Relaxed surfaces of Ni7Pt (Fm-3m)

Miller indices refer to the conventional cell with roughly a = 7.2 Å. A slab's termination, or an adsorbate's site, needn't be the most stable one. Unless it was free, the lattice is the bulk crystal's, which may come from another functional.

A (311) slab (35 Ni and 5 Pt atoms, net moment 29.5 μB), relaxed in r2SCAN with the first 16 atoms held:
40
Lattice="5.0342 0 0 -2.5171 8.3483 0 0 0 23.8797" pbc="T T F"
Ni 1.259 2.656 10.33
Ni 3.776 2.656 10.33
Ni 0 6.83 10.33
Pt 2.517 6.83 10.33
Ni 0 0.759 11.403
Ni 2.517 0.759 11.403
Ni -1.259 4.933 11.403
Ni 1.259 4.933 11.403
Pt 0 3.036 12.476
Ni 2.517 3.036 12.476
Ni -1.259 7.21 12.476
Ni 1.259 7.21 12.476
Ni 1.259 1.138 13.55
Ni 3.776 1.138 13.55
Ni 0 5.313 13.55
Ni 2.517 5.313 13.55
Ni -1.211 4.219 7.302
Ni 1.211 4.219 7.302
Ni 0 8.23 7.321
Ni 2.517 8.287 7.332
Pt 2.517 2.256 8.06
Ni 0 2.293 8.183
Ni -1.236 6.419 8.152
Ni 1.236 6.419 8.152
Ni 1.27 0.415 9.298
Ni 3.764 0.415 9.298
Ni 2.517 4.54 9.294
Ni 0 4.574 9.307
Ni 1.268 3.408 14.624
Ni 3.766 3.408 14.624
Pt 0 7.563 14.637
Ni 2.517 7.576 14.625
Ni 0 1.545 15.705
Ni 2.517 1.54 15.692
Ni -1.276 5.671 15.711
Ni 1.276 5.671 15.711
Ni 0 3.826 16.642
Ni -1.316 8.08 16.664
Ni 1.316 8.08 16.664
Pt 2.517 3.783 16.773

A (221) slab (63 Ni and 9 Pt atoms, net moment 53.6 μB), relaxed in r2SCAN with the first 32 atoms held:
72
Lattice="5.0342 0 0 0 15.1026 0 0 0 24.3059" pbc="T T F"
Pt 0 3.356 10.076
Ni 2.517 3.356 10.076
Ni 0 10.907 10.076
Ni 2.517 10.907 10.076
Ni 1.259 5.454 10.67
Ni 3.776 5.454 10.67
Ni 1.259 13.005 10.67
Ni 3.776 13.005 10.67
Ni 0 0 11.263
Ni 2.517 0 11.263
Ni 0 7.551 11.263
Pt 2.517 7.551 11.263
Ni 1.259 2.098 11.856
Ni 3.776 2.098 11.856
Ni 1.259 9.649 11.856
Ni 3.776 9.649 11.856
Ni 0 4.195 12.45
Ni 2.517 4.195 12.45
Pt 0 11.747 12.45
Ni 2.517 11.747 12.45
Ni 1.259 6.293 13.043
Ni 3.776 6.293 13.043
Ni 1.259 13.844 13.043
Ni 3.776 13.844 13.043
Ni 0 0.839 13.636
Pt 2.517 0.839 13.636
Ni 0 8.39 13.636
Ni 2.517 8.39 13.636
Ni 1.259 2.937 14.229
Ni 3.776 2.937 14.229
Ni 1.259 10.488 14.229
Ni 3.776 10.488 14.229
Ni 1.226 0.587 7.261
Ni 3.809 0.587 7.261
Ni 1.289 7.911 7.285
Ni 3.745 7.911 7.285
Ni 0 2.583 7.711
Pt 0 10.028 7.668
Ni 2.517 10.033 7.75
Ni 2.517 2.575 7.765
Ni 1.281 4.646 8.307
Ni 3.754 4.646 8.307
Ni 1.253 12.105 8.335
Ni 3.781 12.105 8.335
Pt 2.517 14.205 8.806
Ni 0 6.649 8.888
Ni 2.517 6.63 8.864
Ni 0 14.209 8.863
Ni 1.257 1.227 9.496
Ni 3.778 1.227 9.496
Ni 1.25 8.79 9.487
Ni 3.784 8.79 9.487
Pt 0 5.056 14.825
Ni 2.517 5.062 14.792
Ni 0 12.636 14.824
Ni 2.517 12.613 14.79
Ni 1.254 7.174 15.446
Ni 3.78 7.174 15.446
Ni 1.251 14.747 15.448
Ni 3.783 14.747 15.448
Ni 0 1.724 15.98
Ni 2.517 1.735 16.011
Ni 0 9.249 15.965
Pt 2.517 9.26 16.049
Ni 1.251 11.367 16.549
Ni 3.783 11.367 16.549
Ni 1.287 3.74 16.572
Ni 3.748 3.74 16.572
Ni 2.517 5.804 17.028
Ni 0 5.821 17.116
Ni 2.517 13.402 17.054
Pt 0 13.444 17.181

A (211) slab (56 Ni and 8 Pt atoms, net moment 47.2 μB), relaxed in r2SCAN with the first 20 atoms held:
64
Lattice="5.0342 0 0 0 12.3313 0 0 0 25.846" pbc="T T F"
Ni 1.259 0 11.47
Ni 3.776 0 11.47
Ni 1.259 6.166 11.47
Ni 3.776 6.166 11.47
Ni 0 4.11 12.196
Ni 2.517 4.11 12.196
Pt 0 10.276 12.196
Ni 2.517 10.276 12.196
Ni 1.259 2.055 12.923
Ni 3.776 2.055 12.923
Ni 1.259 8.221 12.923
Ni 3.776 8.221 12.923
Ni 0 0 13.65
Ni 2.517 0 13.65
Ni 0 6.166 13.65
Pt 2.517 6.166 13.65
Ni 1.259 4.11 14.376
Ni 3.776 4.11 14.376
Ni 1.259 10.276 14.376
Ni 3.776 10.276 14.376
Ni 1.211 0.007 7.295
Ni 3.823 0.007 7.295
Pt 2.517 10.262 7.811
Ni 0 10.277 7.892
Ni 0 3.967 8.016
Ni 2.517 4.021 8.035
Ni 1.232 2.041 8.524
Ni 3.802 2.041 8.524
Ni 1.262 8.243 8.629
Ni 3.772 8.243 8.629
Pt 0 6.168 9.191
Ni 0 0.018 9.332
Ni 2.517 6.194 9.3
Ni 2.517 12.326 9.308
Ni 1.265 10.269 10.021
Ni 3.769 10.269 10.021
Ni 1.249 4.136 10.061
Ni 3.785 4.136 10.061
Pt 2.517 2.05 10.732
Ni 0 2.053 10.755
Ni 0 8.2 10.762
Ni 2.517 8.216 10.77
Pt 0 2.08 15.108
Ni 2.517 2.072 15.084
Ni 0 8.225 15.087
Ni 2.517 8.211 15.099
Ni 1.268 0.001 15.8
Ni 3.767 0.001 15.8
Ni 1.245 6.138 15.834
Ni 3.789 6.138 15.834
Ni 0 10.247 16.539
Ni 0 4.104 16.59
Ni 2.517 4.089 16.573
Pt 2.517 10.216 16.564
Ni 1.289 2.05 17.264
Ni 3.745 2.05 17.264
Ni 1.243 8.175 17.291
Ni 3.791 8.175 17.291
Ni 0 0.074 17.923
Ni 2.517 0.086 17.939
Ni 2.517 6.184 17.903
Pt 0 6.134 18.021
Ni 1.208 10.464 18.619
Ni 3.826 10.464 18.619

A (221) slab (63 Ni and 9 Pt atoms, net moment 53.6 μB), relaxed in r2SCAN with the first 28 atoms held:
72
Lattice="5.0342 0 0 0 15.1026 0 0 0 24.8992" pbc="T T F"
Ni 1.259 6.293 10.67
Ni 3.776 6.293 10.67
Ni 1.259 13.844 10.67
Ni 3.776 13.844 10.67
Ni 0 0.839 11.263
Pt 2.517 0.839 11.263
Ni 0 8.39 11.263
Ni 2.517 8.39 11.263
Ni 1.259 2.937 11.856
Ni 3.776 2.937 11.856
Ni 1.259 10.488 11.856
Ni 3.776 10.488 11.856
Pt 0 5.034 12.45
Ni 2.517 5.034 12.45
Ni 0 12.586 12.45
Ni 2.517 12.586 12.45
Ni 1.259 7.132 13.043
Ni 3.776 7.132 13.043
Ni 1.259 14.683 13.043
Ni 3.776 14.683 13.043
Ni 0 1.678 13.636
Ni 2.517 1.678 13.636
Ni 0 9.229 13.636
Pt 2.517 9.229 13.636
Ni 1.259 3.776 14.229
Ni 3.776 3.776 14.229
Ni 1.259 11.327 14.229
Ni 3.776 11.327 14.229
Ni 1.288 1.205 7.289
Ni 3.746 1.205 7.289
Pt 0 3.33 7.668
Ni 2.517 3.336 7.758
Ni 0 10.944 7.773
Ni 2.517 10.958 7.864
Ni 1.258 5.411 8.347
Ni 3.776 5.411 8.347
Ni 1.284 13.034 8.298
Ni 3.75 13.034 8.298
Ni 0 7.52 8.927
Pt 2.517 7.531 8.852
Ni 0 15.033 8.892
Ni 2.517 15.018 8.869
Ni 1.25 2.075 9.48
Ni 3.784 2.075 9.48
Ni 1.25 9.604 9.453
Ni 3.784 9.604 9.453
Ni 0 4.177 10.073
Ni 2.517 4.181 10.09
Pt 0 11.735 10.059
Ni 2.517 11.725 10.1
Ni 0 5.916 14.831
Ni 2.517 5.899 14.796
Pt 0 13.422 14.817
Ni 2.517 13.429 14.798
Ni 1.261 0.447 15.396
Ni 3.773 0.447 15.396
Ni 1.25 8.038 15.443
Ni 3.784 8.038 15.443
Ni 0 2.566 16.027
Ni 0 10.109 15.988
Ni 2.517 10.118 16.026
Pt 2.517 2.596 16.101
Ni 1.247 4.681 16.565
Ni 3.787 4.681 16.565
Ni 1.285 12.13 16.565
Ni 3.749 12.13 16.565
Ni 2.517 6.717 17.061
Ni 2.517 14.2 17.121
Pt 0 6.759 17.189
Ni 0 14.196 17.178
Ni 1.228 1.086 17.63
Ni 3.806 1.086 17.63
